Relaxed structures from a DFT study of the aqueous cleavage of the Si-N bond of Si(OPO(OH)2)(OH)2-NHSiH3 (a cluster model of nitride in phosphoric acid) by water; 3 further explicit waters

They can include metastable forms and fragments. Learned potentials proposed many of the starting structures.

The reactants' complex (16 H, 1 N, 10 O, 1 P and 2 Si atoms, singlet), relaxed in B3LYP-D4 in a continuum of water:
30
pbc="F F F"
O 0.708 0.85 -2.712
P 1.244 0.497 -1.375
O 1.307 1.752 -0.444
O 2.662 -0.148 -1.489
O 0.388 -0.583 -0.61
Si -1.156 -0.804 -0.038
O -2.083 -1.437 -1.206
O -0.867 -1.886 1.163
N -1.843 0.645 0.511
Si -3.173 1.528 -0.176
O 1.438 1.385 2.084
O 1.56 -1.324 2.404
O -1.494 -0.496 -3.621
O 3.632 -1.221 0.622
H 1.372 1.592 0.571
H 4.305 -0.656 1.034
H -1.927 -1.127 -2.147
H -1.588 -2.126 1.764
H -1.391 1.091 1.311
H -2.996 1.701 -1.639
H -4.473 0.843 0.041
H -3.21 2.855 0.482
H 1.462 0.415 2.284
H 0.628 1.714 2.502
H 0.706 -1.656 2.044
H 2.911 -1.302 1.295
H -2.152 0.152 -3.914
H -0.694 0.037 -3.387
H 3.058 -0.555 -0.631
H 1.668 -1.736 3.275

The products' complex (16 H, 1 N, 10 O, 1 P and 2 Si atoms, singlet), relaxed in B3LYP-D4 in a continuum of water:
30
pbc="F F F"
O 1.426 1.209 0.453
P 0.523 1.712 -0.631
O -0.934 1.864 -0.286
O 0.997 3.143 -1.168
O 0.671 0.794 -1.93
Si 0.542 -0.78 -2.404
O 1.83 -1.656 -1.951
O -0.802 -1.436 -1.751
N -1.283 0.289 1.988
Si -0.14 0.877 3.287
O 0.499 -0.668 -4.03
O 2.174 -1.344 0.7
O -0.472 -2.177 0.966
O -2.781 0.317 -1.52
H -1.036 -0.683 1.649
H 1.951 3.21 -1.341
H 2.055 -1.659 -0.982
H -1.619 -0.858 -1.698
H -1.247 0.905 1.137
H 1.099 0.096 3.166
H -0.832 0.6 4.563
H 0.047 2.322 3.075
H -2.261 0.262 2.303
H 0.406 -1.473 -4.56
H 1.979 -0.368 0.703
H 3.021 -1.463 1.154
H -0.663 -2.033 0.014
H 0.5 -2.041 1.02
H -2.197 0.97 -1.057
H -3.454 0.066 -0.869

An intermediate (16 H, 1 N, 10 O, 1 P and 2 Si atoms, singlet), relaxed in B3LYP-D4 in a continuum of water:
30
pbc="F F F"
O -1.473 1.285 -1.47
P -1.172 1.935 -0.15
O -0.609 3.391 -0.284
O -2.449 2.155 0.733
O -0.153 1.108 0.67
Si 1.008 -0.214 0.419
O 0.406 -1.079 1.706
O 0.567 -0.54 -1.145
N 2.283 -1.74 0.198
Si 1.575 -3.239 -0.53
O -3.893 0.028 1.026
O 2.27 0.85 0.697
O 1.949 3.472 0.011
O -2.977 -1.025 -1.306
H 3.067 -1.439 -0.394
H -3.026 1.323 0.877
H -0.348 -0.659 2.145
H -0.163 0.015 -1.496
H 2.705 -1.949 1.112
H 2.333 -4.385 0.021
H 0.154 -3.341 -0.157
H 1.768 -3.151 -1.99
H -3.61 -0.497 1.79
H -3.608 -0.49 0.228
H 2.144 2.532 0.258
H 3.179 0.52 0.699
H 0.41 3.465 -0.203
H 2.424 3.623 -0.821
H -2.43 -0.216 -1.453
H -2.331 -1.739 -1.19

An intermediate (16 H, 1 N, 10 O, 1 P and 2 Si atoms, singlet), relaxed in B3LYP-D4 in a continuum of water:
30
pbc="F F F"
O -2.506 -2.501 0.755
P -1.255 -1.908 0.217
O 0.072 -2.475 0.698
O -1.326 -1.941 -1.372
O -1.213 -0.339 0.56
Si -0.131 0.885 0.872
O -0.273 1.733 2.276
O 0.987 1.268 -0.285
N -1.377 2.113 0.048
Si -3.144 1.821 0.37
O 0.612 -0.478 -2.508
O 3.253 -0.169 0.324
O 1.032 -0.358 1.708
O 2.254 -2.274 -1.042
H 0.76 -1.308 1.429
H -0.607 -1.427 -1.84
H 0.2 1.376 3.042
H 1.903 0.931 -0.171
H -1.217 2.082 -0.967
H -3.61 0.828 -0.612
H -3.82 3.121 0.165
H -3.29 1.37 1.764
H 0.729 0.298 -1.92
H 0.473 -0.128 -3.401
H 4.203 -0.12 0.507
H 3.079 -0.997 -0.2
H 1.991 -0.279 1.436
H -1.117 3.07 0.317
H 1.508 -2.449 -0.423
H 1.83 -1.746 -1.748
